Relaxed crystal structures

GaSe (R3m), relaxed in HSE06:
{"group": "R3m", "cell": {"a": 3.782, "c": 26.932}, "sites": [["Ga", "3a", 0, 0, 0.0476], ["Ga", "3a", 0, 0, 0.9564], ["Se", "3a", 0, 0, 0.757], ["Se", "3a", 0, 0, 0.5804]]}

Ga2Se3 (Imm2), relaxed in HSE06:
{"group": "Imm2", "cell": {"a": 3.867, "b": 11.709, "c": 5.658}, "sites": [["Ga", "4d", 0, 0.3397, 0], ["Se", "2b", 0.5, 0, 0.2526], ["Se", "4d", 0.5, 0.3376, 0.2702]]}

Ga2Se2S (Imm2), relaxed in HSE06:
{"group": "Imm2", "cell": {"a": 3.849, "b": 11.442, "c": 5.598}, "sites": [["Ga", "4d", 0, 0.3429, 0], ["S", "2b", 0.5, 0, 0.2686], ["Se", "4d", 0.5, 0.3395, 0.2732]]}

Ag2Se (P4/nmm), relaxed in HSE06:
{"group": "P4/nmm", "origin": 2, "cell": {"a": 5.987, "c": 4.432}, "sites": [["Ag", "4d", 0, 0, 0], ["Se", "2c", 0.25, 0.25, 0.3178]]}

GaSe (R3m), relaxed in r2SCAN:
{"group": "R3m", "cell": {"a": 3.773, "c": 25.024}, "sites": [["Ga", "3a", 0, 0, 0.0486], ["Ga", "3a", 0, 0, 0.9511], ["Se", "3a", 0, 0, 0.7613], ["Se", "3a", 0, 0, 0.5717]]}

AgGaSeS (Pmm2), relaxed in HSE06:
{"group": "Pmm2", "cell": {"a": 3.803, "b": 3.93, "c": 6.244}, "sites": [["Ag", "1a", 0, 0, 0], ["Ga", "1d", 0.5, 0.5, 0.5273], ["Se", "1c", 0.5, 0, 0.3004], ["S", "1b", 0, 0.5, 0.7409]]}

Ag2Se (I41/amd), relaxed in HSE06:
{"group": "I4_1/amd", "origin": 2, "cell": {"a": 8.14, "c": 4.19}, "sites": [["Ag", "8d", 0, 0, 0.5], ["Se", "4a", 0, 0.75, 0.125]]}

Ag2Se (Cmcm), relaxed in HSE06:
{"group": "Cmcm", "cell": {"a": 4.738, "b": 7.758, "c": 8.008}, "sites": [["Ag", "4a", 0, 0, 0], ["Ag", "4c", 0, 0.449, 0.25], ["Se", "4c", 0, 0.8038, 0.25]]}

Ag4SeS (Amm2), relaxed in HSE06:
{"group": "Amm2", "cell": {"a": 7.967, "b": 4.696, "c": 7.522}, "sites": [["Ag", "4c", 0.2546, 0, 0.995], ["Ag", "2a", 0, 0, 0.4405], ["Ag", "2b", 0.5, 0, 0.5451], ["Se", "2a", 0, 0, 0.7976], ["S", "2b", 0.5, 0, 0.1803]]}

GaSe (Pnnm), relaxed in HSE06:
{"group": "Pnnm", "cell": {"a": 5.908, "b": 9.324, "c": 3.864}, "sites": [["Ga", "4g", 0.0668, 0.1259, 0], ["Se", "4g", 0.8171, 0.3374, 0]]}
